Relaxed structures from a DFT study of Hf on Cu's site at the extrinsic stacking fault on (111) in Cu (Fm-3m)

They can include metastable forms and reference structures, such as a clean host or a free molecule. Learned potentials proposed many of the starting structures, and made any amorphous part.

A guest at one site (Cu155Hf), relaxed in r2SCAN:
156
Lattice="7.5852 -4.3793 0 0 8.7586 0 0 0 26.8477" pbc="T T T"
Cu 1.264 -0.729 2.048
Cu 3.793 -0.729 2.048
Cu 6.321 -0.73 2.049
Cu 0 1.459 2.048
Cu 5.056 1.459 2.048
Cu 1.265 3.649 2.048
Cu 3.792 3.649 2.048
Cu 6.321 3.649 2.049
Cu 2.528 5.839 2.049
Cu 5.057 -2.92 2.051
Cu 2.528 1.46 2.052
Cu 0 5.839 2.051
Cu 6.323 -3.648 4.106
Cu 2.528 -1.459 4.107
Cu 5.055 -1.459 4.106
Cu 1.264 0.73 4.107
Cu 3.793 0.73 4.107
Cu 6.319 0.731 4.106
Cu 0.001 2.919 4.107
Cu 2.528 2.92 4.107
Cu 5.056 2.919 4.107
Cu 1.264 5.107 4.106
Cu 3.793 5.107 4.106
Cu 0.002 7.3 4.106
Cu 6.316 -2.186 6.164
Cu 0.003 0.002 6.164
Cu 2.528 -0.001 6.164
Cu 5.054 0.002 6.164
Cu 7.579 0.002 6.164
Cu 1.264 2.19 6.164
Cu 3.793 2.19 6.164
Cu 6.326 2.194 6.164
Cu 2.528 4.376 6.164
Cu 5.063 4.381 6.164
Cu 1.265 6.563 6.164
Cu 3.791 6.563 6.164
Cu 5.057 -2.92 8.231
Cu 7.572 -2.912 8.21
Cu 3.793 -0.745 8.21
Cu 6.316 -0.727 8.234
Cu 2.528 1.46 8.221
Cu 5.07 1.467 8.21
Cu 1.251 3.657 8.21
Cu 3.806 3.657 8.21
Cu 6.326 3.652 8.234
Cu 0 5.839 8.231
Cu 2.528 5.834 8.234
Cu 1.264 8.014 8.21
Cu 1.215 0.702 10.236
Cu 3.841 0.702 10.236
Cu 2.528 2.976 10.236
Cu 5.076 -1.47 10.301
Cu 2.528 -1.437 10.307
Cu 6.339 0.719 10.301
Cu 0.02 2.908 10.307
Cu 5.037 2.908 10.307
Cu 7.566 2.909 10.301
Cu 1.265 5.131 10.301
Cu 3.792 5.131 10.301
Cu 6.302 5.098 10.301
Cu 5.057 -2.92 12.387
Cu 7.506 -2.92 12.387
Cu 3.832 -0.799 12.387
Cu 6.321 -0.73 12.387
Hf 2.528 1.46 12.387
Cu 5.136 1.46 12.387
Cu 6.321 3.649 12.387
Cu 1.225 3.718 12.387
Cu 3.832 3.718 12.387
Cu 0 5.839 12.387
Cu 2.528 5.839 12.387
Cu 1.225 7.96 12.387
Cu 6.302 -2.179 14.472
Cu 2.528 -0.056 14.537
Cu 0.02 0.012 14.466
Cu 5.037 0.012 14.466
Cu 7.566 0.01 14.472
Cu 1.215 2.218 14.537
Cu 3.841 2.218 14.537
Cu 6.339 2.201 14.472
Cu 2.528 4.356 14.466
Cu 5.076 4.39 14.472
Cu 1.265 6.547 14.472
Cu 3.792 6.547 14.472
Cu 5.057 -2.92 16.542
Cu 6.326 -0.733 16.539
Cu 6.316 3.647 16.539
Cu 0 5.839 16.542
Cu 2.528 5.845 16.539
Cu 7.572 -2.927 16.563
Cu 3.806 -0.738 16.563
Cu 2.528 1.46 16.552
Cu 5.07 1.453 16.563
Cu 1.264 3.665 16.563
Cu 3.793 3.665 16.563
Cu 1.251 8.021 16.563
Cu 2.528 -1.457 18.609
Cu 5.063 -1.462 18.609
Cu 1.264 0.73 18.609
Cu 3.793 0.73 18.609
Cu 6.326 0.726 18.609
Cu 0.003 2.918 18.609
Cu 2.528 2.92 18.609
Cu 5.054 2.918 18.609
Cu 7.579 2.917 18.609
Cu 1.265 5.115 18.609
Cu 3.791 5.115 18.609
Cu 6.316 5.105 18.609
Cu 3.793 -2.187 20.667
Cu 6.323 -2.191 20.667
Cu 0.001 0 20.666
Cu 2.528 -0.001 20.666
Cu 5.056 0 20.666
Cu 1.264 2.19 20.666
Cu 3.793 2.19 20.666
Cu 6.319 2.188 20.667
Cu 0.002 4.378 20.667
Cu 2.528 4.379 20.666
Cu 5.055 4.378 20.667
Cu 1.264 6.571 20.667
Cu 5.057 -2.92 22.722
Cu 1.265 -0.73 22.725
Cu 3.792 -0.73 22.725
Cu 6.321 -0.73 22.724
Cu 0 1.46 22.725
Cu 2.528 1.46 22.721
Cu 5.056 1.46 22.725
Cu 1.264 3.649 22.725
Cu 3.793 3.649 22.725
Cu 6.321 3.649 22.724
Cu 0 5.839 22.722
Cu 2.528 5.839 22.724
Cu 6.32 -3.649 24.781
Cu 2.528 -1.459 24.784
Cu 5.057 -1.461 24.781
Cu 1.265 0.73 24.781
Cu 3.792 0.73 24.781
Cu 6.322 0.731 24.781
Cu 0 2.919 24.784
Cu 2.528 2.919 24.781
Cu 5.056 2.919 24.784
Cu 1.263 5.11 24.781
Cu 3.794 5.11 24.781
Cu 0 7.298 24.781
Cu 3.794 -2.19 26.84
Cu 6.32 -2.19 26.84
Cu 0 0 26.837
Cu 2.528 0.001 26.84
Cu 5.056 0 26.837
Cu 1.265 2.189 26.84
Cu 3.792 2.189 26.84
Cu 6.322 2.189 26.84
Cu 0 4.38 26.84
Cu 2.528 4.379 26.837
Cu 5.057 4.38 26.84
Cu 1.263 6.569 26.84

A guest at one site (Cu155Hf), relaxed in r2SCAN:
156
Lattice="7.5852 -4.3793 0 0 8.7586 0 0 0 26.8477" pbc="T T T"
Cu 5.056 -2.919 2.043
Cu 7.583 -2.918 2.038
Cu 3.788 -0.727 2.04
Cu 6.32 -0.729 2.043
Cu 2.531 1.461 2.038
Cu 5.058 1.46 2.043
Cu 1.264 3.644 2.04
Cu 3.793 3.65 2.043
Cu 6.325 3.652 2.04
Cu 0 5.838 2.043
Cu 2.529 5.838 2.043
Cu 1.264 8.026 2.038
Cu 6.319 -3.647 4.099
Cu 5.045 -1.453 4.093
Cu 7.582 -1.459 4.099
Cu 1.264 0.73 4.085
Cu 3.795 0.733 4.099
Cu 6.321 0.73 4.109
Cu 2.532 2.92 4.099
Cu 5.068 2.926 4.093
Cu 1.264 5.096 4.093
Cu 3.793 5.109 4.109
Cu 0.001 7.296 4.099
Cu 2.527 7.296 4.099
Cu 6.295 -2.175 6.135
Cu 2.529 -0.001 6.14
Cu 1.264 2.191 6.14
Cu 3.819 2.205 6.135
Cu 7.584 4.379 6.14
Cu 1.264 6.539 6.135
Cu 3.782 -2.184 6.173
Cu 5.047 0.006 6.173
Cu 6.331 2.195 6.173
Cu -0.001 4.368 6.173
Cu 2.529 4.368 6.173
Cu 5.067 4.386 6.173
Cu 5.036 -2.901 8.229
Cu 7.542 -2.895 8.156
Cu 6.294 -0.721 8.229
Cu 2.572 1.485 8.156
Cu 5.078 1.478 8.229
Cu 3.819 3.658 8.229
Cu 0.006 5.811 8.229
Cu 2.523 5.811 8.229
Cu 1.264 7.979 8.156
Cu 3.764 -0.713 8.254
Cu 1.264 3.616 8.254
Cu 6.35 3.666 8.254
Cu 5.038 -1.449 10.32
Cu 7.522 -1.404 10.32
Hf 1.264 0.73 10.318
Cu 6.321 0.73 10.319
Cu 3.873 0.757 10.32
Cu 7.568 2.837 10.32
Cu 5.076 2.931 10.32
Cu 2.592 2.975 10.32
Cu 1.264 5.087 10.32
Cu 3.793 5.109 10.319
Cu 6.241 5.136 10.32
Cu 2.545 7.216 10.32
Cu 5.035 -2.9 12.408
Cu 3.763 -0.713 12.385
Cu 6.294 -0.721 12.408
Cu 5.078 1.479 12.408
Cu 1.264 3.615 12.385
Cu 3.82 3.658 12.408
Cu 6.351 3.666 12.385
Cu 0.006 5.811 12.408
Cu 2.522 5.811 12.408
Cu 7.542 -2.895 12.479
Cu 2.572 1.485 12.479
Cu 1.264 7.979 12.479
Cu 6.295 -2.175 14.506
Cu 0 0 14.499
Cu 2.529 0 14.499
Cu 5.049 0.006 14.469
Cu 7.584 -0.01 14.469
Cu 1.264 2.19 14.499
Cu 3.819 2.205 14.506
Cu 6.331 2.194 14.469
Cu 2.53 4.369 14.469
Cu 5.065 4.386 14.469
Cu 1.264 6.539 14.506
Cu 3.783 6.573 14.469
Cu 3.796 -0.732 16.545
Cu 6.321 -0.724 16.548
Cu 5.062 1.456 16.548
Cu 7.579 1.457 16.548
Cu 6.318 3.648 16.545
Cu 1.264 3.653 16.545
Cu 3.792 3.656 16.548
Cu 2.534 5.836 16.548
Cu 5.052 5.835 16.548
Cu 7.583 -2.918 16.551
Cu 2.531 1.461 16.551
Cu 1.264 8.026 16.551
Cu 6.321 -3.65 18.604
Cu 2.529 -1.46 18.604
Cu 5.058 -1.461 18.599
Cu 1.264 0.73 18.602
Cu 3.793 0.729 18.604
Cu 6.321 0.73 18.609
Cu 0 2.92 18.604
Cu 2.528 2.92 18.604
Cu 5.055 2.919 18.599
Cu 1.264 5.111 18.599
Cu 3.793 5.109 18.609
Cu -0.001 7.299 18.604
Cu 3.794 -2.189 20.66
Cu 6.321 -2.189 20.662
Cu 0.001 0 20.661
Cu 2.528 0 20.661
Cu 5.057 -0.001 20.66
Cu 1.264 2.189 20.661
Cu 3.793 2.19 20.662
Cu 6.32 2.19 20.66
Cu 0.001 4.38 20.66
Cu 2.527 4.38 20.66
Cu 5.057 4.378 20.66
Cu 1.264 6.568 20.662
Cu 1.264 -0.73 22.717
Cu 3.792 -0.73 22.716
Cu 6.322 -0.729 22.718
Cu 0 1.46 22.717
Cu 2.529 1.46 22.717
Cu 5.058 1.459 22.718
Cu 7.584 1.46 22.718
Cu 1.264 3.649 22.716
Cu 6.322 3.65 22.716
Cu 3.792 3.651 22.718
Cu 2.53 5.839 22.718
Cu 5.056 5.838 22.718
Cu 6.321 -3.65 24.775
Cu 2.529 -1.46 24.775
Cu 5.056 -1.459 24.772
Cu 1.264 0.73 24.773
Cu 3.793 0.729 24.775
Cu 6.321 0.73 24.778
Cu 0 2.92 24.775
Cu 2.528 2.92 24.775
Cu 5.058 2.92 24.772
Cu 1.264 5.108 24.772
Cu 3.793 5.109 24.778
Cu 0 7.299 24.775
Cu 3.793 -2.189 26.833
Cu 6.32 -2.189 26.829
Cu 0.001 0 26.83
Cu 2.528 0 26.83
Cu 5.057 -0.001 26.833
Cu 1.264 2.189 26.83
Cu 3.794 2.19 26.829
Cu 6.32 2.19 26.833
Cu 0.001 4.38 26.833
Cu 2.527 4.38 26.833
Cu 5.057 4.378 26.833
Cu 1.264 6.568 26.829

A guest at one site (Cu155Hf), relaxed in r2SCAN:
156
Lattice="7.5852 -4.3793 0 0 8.7586 0 0 0 26.8477" pbc="T T T"
Cu 5.057 -2.92 2.043
Cu 7.584 -2.917 2.037
Cu 3.791 -0.733 2.037
Cu 6.31 -0.723 2.03
Cu 2.528 1.46 2.024
Cu 5.058 1.463 2.037
Cu 1.261 3.649 2.037
Cu 3.796 3.649 2.037
Cu 6.332 3.656 2.03
Cu 0 5.839 2.043
Cu 2.528 5.826 2.03
Cu 1.266 8.026 2.037
Cu 6.328 -3.644 4.107
Cu 5.048 -1.456 4.107
Cu 7.56 -1.445 4.074
Cu 1.264 0.73 4.08
Cu 3.793 0.73 4.08
Cu 6.313 0.735 4.107
Cu 2.528 2.92 4.08
Cu 5.082 2.934 4.074
Cu 1.263 5.1 4.107
Cu 3.794 5.1 4.107
Cu 0.009 7.303 4.107
Cu 2.528 7.27 4.074
Cu 2.528 -0.049 6.101
Cu 1.222 2.214 6.101
Cu 3.835 2.214 6.101
Cu 6.303 -2.176 6.167
Cu 0.019 0.011 6.181
Cu 5.038 0.011 6.181
Cu 7.565 0.009 6.167
Cu 6.339 2.203 6.167
Cu 2.528 4.357 6.181
Cu 5.077 4.388 6.167
Cu 1.267 6.547 6.167
Cu 3.79 6.547 6.167
Cu 5.057 -2.92 8.248
Cu 0 5.839 8.248
Cu 7.506 -2.918 8.25
Cu 3.831 -0.799 8.25
Cu 6.32 -0.729 8.251
Hf 2.528 1.46 8.262
Cu 5.136 1.461 8.25
Cu 6.322 3.65 8.251
Cu 1.223 3.717 8.25
Cu 3.833 3.717 8.25
Cu 2.528 5.838 8.251
Cu 1.226 7.96 8.25
Cu 5.075 -1.471 10.338
Cu 2.528 -1.437 10.331
Cu 6.34 0.72 10.338
Cu 0.02 2.908 10.331
Cu 5.037 2.908 10.331
Cu 7.567 2.909 10.338
Cu 1.264 5.13 10.338
Cu 3.793 5.13 10.338
Cu 6.302 5.099 10.338
Cu 1.214 0.701 10.406
Cu 3.842 0.701 10.406
Cu 2.528 2.977 10.406
Cu 5.057 -2.92 12.406
Cu 7.571 -2.912 12.428
Cu 3.793 -0.746 12.428
Cu 6.316 -0.727 12.402
Cu 2.528 1.46 12.418
Cu 5.071 1.467 12.428
Cu 1.251 3.658 12.428
Cu 3.806 3.658 12.428
Cu 6.326 3.652 12.402
Cu 0 5.839 12.406
Cu 2.528 5.833 12.402
Cu 1.264 8.013 12.428
Cu 6.316 -2.185 14.478
Cu 0.003 0.002 14.477
Cu 2.528 0 14.478
Cu 5.053 0.002 14.477
Cu 7.578 0.002 14.478
Cu 1.264 2.19 14.478
Cu 3.793 2.19 14.478
Cu 6.326 2.194 14.478
Cu 2.528 4.375 14.477
Cu 5.064 4.382 14.478
Cu 1.266 6.562 14.478
Cu 3.791 6.562 14.478
Cu 5.057 -2.92 16.543
Cu 1.265 -0.73 16.54
Cu 3.792 -0.73 16.54
Cu 6.32 -0.729 16.538
Cu 0 1.46 16.54
Cu 2.528 1.46 16.539
Cu 5.057 1.46 16.54
Cu 1.263 3.649 16.54
Cu 3.793 3.649 16.54
Cu 6.322 3.65 16.538
Cu 0 5.839 16.543
Cu 2.528 5.838 16.538
Cu 6.321 -3.65 18.596
Cu 5.057 -1.46 18.596
Cu 7.584 -1.459 18.596
Cu 1.264 0.73 18.596
Cu 3.793 0.73 18.596
Cu 6.321 0.729 18.596
Cu 2.528 2.92 18.596
Cu 5.058 2.92 18.596
Cu 1.265 5.109 18.596
Cu 3.792 5.109 18.596
Cu 0 7.299 18.596
Cu 2.528 7.297 18.596
Cu 3.794 -2.189 20.654
Cu 6.32 -2.191 20.654
Cu 0 0 20.653
Cu 2.528 0 20.652
Cu 5.057 0 20.653
Cu 1.264 2.19 20.652
Cu 3.793 2.19 20.652
Cu 6.321 2.188 20.654
Cu 0.001 4.38 20.654
Cu 2.528 4.379 20.653
Cu 5.056 4.38 20.654
Cu 1.263 6.569 20.654
Cu 5.057 -2.92 22.714
Cu 1.264 -0.73 22.711
Cu 3.793 -0.73 22.711
Cu 6.321 -0.73 22.708
Cu 0 1.459 22.711
Cu 2.528 1.46 22.707
Cu 5.057 1.459 22.711
Cu 1.265 3.65 22.711
Cu 3.792 3.65 22.711
Cu 6.321 3.65 22.708
Cu 0 5.839 22.714
Cu 2.528 5.839 22.708
Cu 6.321 -3.65 24.769
Cu 5.057 -1.459 24.769
Cu 7.584 -1.459 24.766
Cu 1.266 0.731 24.766
Cu 3.791 0.731 24.766
Cu 6.32 0.729 24.769
Cu 2.528 2.918 24.766
Cu 5.058 2.92 24.766
Cu 1.265 5.109 24.769
Cu 3.792 5.109 24.769
Cu 0 7.3 24.769
Cu 2.528 7.298 24.766
Cu 3.792 -2.19 26.827
Cu 6.32 -2.189 26.827
Cu 0.004 0.003 26.823
Cu 2.528 -0.002 26.823
Cu 5.052 0.003 26.823
Cu 1.262 2.191 26.823
Cu 3.795 2.191 26.823
Cu 6.321 2.19 26.827
Cu -0.001 4.379 26.827
Cu 2.528 4.374 26.823
Cu 5.058 4.379 26.827
Cu 1.264 6.568 26.827

A guest at one site (Cu155Hf), relaxed in r2SCAN:
156
Lattice="7.5852 -4.3793 0 0 8.7586 0 0 0 26.8477" pbc="T T T"
Cu 5.057 -2.92 2.059
Cu 7.506 -2.919 2.059
Cu 3.832 -0.798 2.059
Cu 6.321 -0.73 2.059
Hf 2.528 1.46 2.059
Cu 5.135 1.46 2.059
Cu 6.321 3.649 2.059
Cu 1.225 3.718 2.059
Cu 3.832 3.718 2.059
Cu 0 5.839 2.059
Cu 2.528 5.839 2.059
Cu 1.225 7.961 2.059
Cu 5.077 -1.469 4.143
Cu 2.528 -1.438 4.13
Cu 6.339 0.717 4.143
Cu 0.019 2.909 4.13
Cu 5.038 2.909 4.13
Cu 7.565 2.911 4.143
Cu 1.267 5.131 4.143
Cu 3.79 5.131 4.143
Cu 6.303 5.096 4.143
Cu 1.221 0.705 4.212
Cu 3.836 0.705 4.212
Cu 2.528 2.97 4.212
Cu 3.794 -2.18 6.204
Cu 6.329 -2.195 6.204
Cu 2.528 -0.001 6.231
Cu 5.083 -0.015 6.237
Cu 1.264 2.19 6.231
Cu 3.793 2.19 6.231
Cu 6.313 2.184 6.204
Cu 0.009 4.376 6.204
Cu 2.528 4.409 6.237
Cu 5.048 4.376 6.204
Cu 7.559 4.364 6.237
Cu 1.263 6.578 6.204
Cu 5.057 -2.92 8.267
Cu 7.583 -2.922 8.273
Cu 3.796 -0.73 8.273
Cu 6.333 -0.737 8.28
Cu 2.528 1.46 8.286
Cu 5.059 1.457 8.273
Cu 6.309 3.643 8.28
Cu 1.266 3.652 8.273
Cu 3.791 3.652 8.273
Cu 0 5.839 8.267
Cu 2.528 5.852 8.28
Cu 1.261 8.029 8.273
Cu 2.528 -1.454 10.339
Cu 5.058 -1.46 10.335
Cu 1.262 0.729 10.338
Cu 3.795 0.729 10.338
Cu 6.321 0.729 10.335
Cu 0.005 2.917 10.339
Cu 2.528 2.922 10.338
Cu 5.052 2.917 10.339
Cu 7.584 2.92 10.335
Cu 1.265 5.11 10.335
Cu 3.792 5.11 10.335
Cu 6.321 5.108 10.335
Cu 5.057 -2.92 12.395
Cu 1.263 -0.73 12.398
Cu 3.794 -0.73 12.398
Cu 6.323 -0.731 12.397
Cu 0 1.459 12.398
Cu 2.528 1.46 12.395
Cu 5.057 1.459 12.398
Cu 6.319 3.648 12.397
Cu 1.265 3.65 12.398
Cu 3.792 3.65 12.398
Cu 0 5.839 12.395
Cu 2.528 5.841 12.397
Cu 3.794 -2.19 14.458
Cu 6.32 -2.191 14.458
Cu -0.001 0 14.458
Cu 2.528 0 14.456
Cu 5.057 0 14.458
Cu 1.264 2.19 14.456
Cu 3.793 2.19 14.456
Cu 6.322 2.188 14.458
Cu 0.001 4.381 14.458
Cu 2.528 4.38 14.458
Cu 5.056 4.381 14.458
Cu 1.263 6.569 14.458
Cu 5.057 -2.92 16.523
Cu 1.264 -0.73 16.52
Cu 3.793 -0.73 16.52
Cu 6.321 -0.73 16.517
Cu 0 1.459 16.52
Cu 2.528 1.46 16.516
Cu 5.057 1.459 16.52
Cu 1.264 3.65 16.52
Cu 3.792 3.65 16.52
Cu 6.321 3.65 16.517
Cu 0 5.839 16.523
Cu 2.528 5.839 16.517
Cu 6.321 -3.65 18.577
Cu 5.057 -1.459 18.577
Cu 7.584 -1.459 18.574
Cu 1.266 0.731 18.573
Cu 3.791 0.731 18.573
Cu 6.321 0.729 18.577
Cu 2.528 2.918 18.573
Cu 5.058 2.92 18.574
Cu 1.265 5.109 18.577
Cu 3.792 5.109 18.577
Cu -0.001 7.3 18.577
Cu 2.528 7.298 18.574
Cu 3.792 -2.19 20.634
Cu 6.32 -2.189 20.634
Cu 0.005 0.003 20.631
Cu 2.528 -0.002 20.63
Cu 5.052 0.003 20.631
Cu 1.262 2.191 20.63
Cu 3.795 2.191 20.63
Cu 6.322 2.19 20.634
Cu -0.001 4.38 20.634
Cu 2.528 4.374 20.631
Cu 5.057 4.38 20.634
Cu 1.264 6.568 20.634
Cu 5.057 -2.92 22.697
Cu 7.584 -2.916 22.691
Cu 3.791 -0.733 22.691
Cu 6.309 -0.723 22.684
Cu 2.528 1.46 22.678
Cu 5.058 1.463 22.691
Cu 1.261 3.649 22.691
Cu 3.796 3.649 22.691
Cu 6.333 3.656 22.684
Cu 0 5.839 22.697
Cu 2.528 5.825 22.684
Cu 1.266 8.026 22.691
Cu 7.559 -1.445 24.728
Cu 1.264 0.73 24.734
Cu 3.793 0.73 24.734
Cu 2.528 2.92 24.734
Cu 5.083 2.935 24.728
Cu 2.528 7.269 24.728
Cu 6.329 -3.644 24.762
Cu 5.048 -1.456 24.762
Cu 6.313 0.736 24.762
Cu 1.263 5.1 24.762
Cu 3.794 5.1 24.762
Cu 0.009 7.303 24.762
Cu 6.303 -2.176 26.822
Cu 2.528 -0.051 26.753
Cu 0.019 0.011 26.836
Cu 5.038 0.011 26.836
Cu 7.564 0.009 26.822
Cu 1.22 2.215 26.753
Cu 3.836 2.215 26.753
Cu 6.339 2.203 26.822
Cu 2.528 4.357 26.836
Cu 5.077 4.388 26.822
Cu 1.267 6.547 26.822
Cu 3.79 6.547 26.822

A guest at one site (Cu155Hf), relaxed in r2SCAN:
156
Lattice="7.5852 -4.3793 0 0 8.7586 0 0 0 26.8477" pbc="T T T"
Cu 5.076 -2.931 2.066
Cu 1.308 -0.755 2.149
Cu 3.811 -0.743 2.079
Cu 6.324 -0.707 2.079
Cu 2.509 1.449 2.066
Cu 0 1.51 2.149
Cu 5.036 1.451 2.079
Cu 3.774 3.636 2.079
Cu 6.277 3.624 2.149
Cu 1.262 3.672 2.079
Cu 2.549 5.83 2.079
Cu 0 5.861 2.066
Cu 5.066 -1.464 4.139
Cu 3.785 0.724 4.139
Cu 6.32 0.74 4.139
Cu 2.519 2.916 4.139
Cu 1.265 5.119 4.139
Cu 3.8 5.103 4.139
Cu 6.321 -3.649 4.167
Cu 2.554 -1.475 4.173
Cu 1.265 0.73 4.167
Cu 0 2.95 4.173
Cu 5.031 2.904 4.173
Cu 0 7.298 4.167
Cu 3.804 -2.196 6.217
Cu 6.323 -2.187 6.21
Cu 0 0 6.223
Cu 2.53 -0.003 6.21
Cu 5.057 0 6.204
Cu 1.262 2.193 6.21
Cu 3.781 2.183 6.217
Cu 6.318 2.19 6.21
Cu 0 4.393 6.217
Cu 2.528 4.379 6.204
Cu 5.055 4.376 6.21
Cu 1.268 6.569 6.21
Cu 5.061 -2.922 8.27
Cu 1.266 -0.731 8.27
Cu 3.793 -0.73 8.266
Cu 6.321 -0.729 8.266
Cu 0 1.462 8.27
Cu 2.524 1.457 8.27
Cu 5.056 1.459 8.266
Cu 3.792 3.649 8.266
Cu 6.319 3.648 8.27
Cu 1.264 3.65 8.266
Cu 0 5.844 8.27
Cu 2.529 5.839 8.266
Cu 6.323 -3.65 10.331
Cu 2.53 -1.461 10.331
Cu 5.056 -1.461 10.328
Cu 1.263 0.729 10.331
Cu 3.792 0.731 10.328
Cu 6.322 0.73 10.328
Cu 0 2.921 10.331
Cu 2.529 2.919 10.328
Cu 5.055 2.919 10.331
Cu 1.263 5.109 10.328
Cu 3.793 5.11 10.328
Cu 0 7.301 10.331
Cu 5.058 -2.92 12.39
Cu 1.265 -0.73 12.39
Cu 3.794 -0.729 12.39
Cu 6.319 -0.73 12.39
Cu 0 1.46 12.39
Cu 2.527 1.459 12.39
Cu 5.057 1.458 12.39
Cu 1.266 3.65 12.39
Cu 6.32 3.649 12.39
Cu 3.792 3.651 12.39
Cu 0 5.84 12.39
Cu 2.528 5.838 12.39
Cu 3.793 -2.19 14.448
Cu 0 0 14.447
Cu 3.793 2.19 14.448
Cu 0 4.379 14.448
Cu 6.321 -2.189 14.451
Cu 2.529 -0.001 14.451
Cu 5.057 0 14.454
Cu 1.264 2.19 14.451
Cu 6.32 2.19 14.451
Cu 2.528 4.379 14.454
Cu 5.057 4.379 14.451
Cu 1.265 6.569 14.451
Cu 5.056 -2.919 16.511
Cu 1.263 -0.729 16.51
Cu 3.792 -0.731 16.514
Cu 6.322 -0.73 16.514
Cu 0 1.458 16.51
Cu 2.529 1.46 16.511
Cu 5.056 1.46 16.514
Cu 1.263 3.65 16.514
Cu 3.793 3.648 16.514
Cu 6.322 3.65 16.51
Cu 0 5.838 16.511
Cu 2.529 5.84 16.514
Cu 6.319 -3.648 18.566
Cu 2.524 -1.457 18.566
Cu 5.056 -1.46 18.57
Cu 1.266 0.731 18.566
Cu 3.793 0.73 18.57
Cu 6.321 0.729 18.57
Cu 0 2.914 18.566
Cu 2.529 2.92 18.57
Cu 5.061 2.922 18.566
Cu 1.264 5.109 18.57
Cu 3.792 5.11 18.57
Cu 0 7.296 18.566
Cu 3.781 -2.183 20.62
Cu 6.318 -2.19 20.627
Cu 0 0 20.614
Cu 2.53 0.003 20.627
Cu 5.057 0 20.633
Cu 1.268 2.19 20.627
Cu 3.804 2.196 20.62
Cu 6.323 2.187 20.627
Cu 0 4.366 20.62
Cu 2.528 4.379 20.633
Cu 5.055 4.382 20.627
Cu 1.262 6.566 20.627
Cu 5.031 -2.905 22.664
Cu 1.265 -0.73 22.67
Cu 3.785 -0.724 22.697
Cu 6.32 -0.739 22.697
Cu 0 1.46 22.67
Cu 2.554 1.475 22.664
Cu 5.066 1.464 22.697
Cu 1.265 3.64 22.697
Cu 6.321 3.649 22.67
Cu 3.8 3.655 22.697
Cu 0 5.809 22.664
Cu 2.519 5.843 22.697
Cu 6.277 -3.624 24.689
Cu 1.308 0.755 24.689
Cu 0 7.248 24.689
Cu 5.036 -1.451 24.758
Cu 2.509 -1.449 24.772
Cu 3.811 0.743 24.758
Cu 6.323 0.708 24.758
Cu 0 2.897 24.772
Cu 2.549 2.929 24.758
Cu 5.076 2.931 24.772
Cu 1.262 5.087 24.758
Cu 3.774 5.123 24.758
Cu 3.793 -2.19 26.842
Cu 6.282 -2.122 26.842
Hf 0 0 26.843
Cu 2.607 0 26.842
Cu 5.057 0 26.842
Cu 6.282 2.122 26.842
Cu 3.792 2.19 26.842
Cu 1.303 2.258 26.842
Cu 0 4.379 26.842
Cu 2.528 4.379 26.842
Cu 4.978 4.379 26.842
Cu 1.304 6.501 26.842
